Relaxed point defects in LaBO3 (Pnma)

Each is one defect in a periodic cell, named by the atoms that it adds and removes. Nearby atoms may have rearranged, and its site needn't be the most stable one. Unless it was free, the lattice is the bulk crystal's, which may come from another functional.

One interstitial H atom (B4HLa4O12, net moment 1 μB), relaxed in r2SCAN with the lattice free:
21
Lattice="-0.0007 -5.1155 0.001 -5.8691 -0.0013 -0.0237 -0.0344 -0.0016 -8.3726" pbc="T T T"
La -4.358 -3.876 -7.678
O -5.326 -1.281 -7.701
O -2.422 -2.502 -6.922
O -2.42 -0.126 -6.932
B -5.383 -1.306 -6.335
B -2.447 -1.312 -6.236
O -5.348 -2.503 -5.669
O -5.344 -0.122 -5.642
La -1.442 -3.867 -4.903
O -2.378 -1.305 -4.867
O -3.489 -3.863 -3.548
La -4.433 -1.309 -3.524
O -0.525 -5.057 -2.753
O -0.536 -2.697 -2.783
B -3.373 -3.875 -2.183
B -0.461 -3.868 -2.068
O -3.377 -5.057 -1.489
O -3.358 -2.696 -1.473
H -4.927 -1.494 -1.206
O -0.455 -3.853 -0.695
La -1.445 -1.307 -0.74
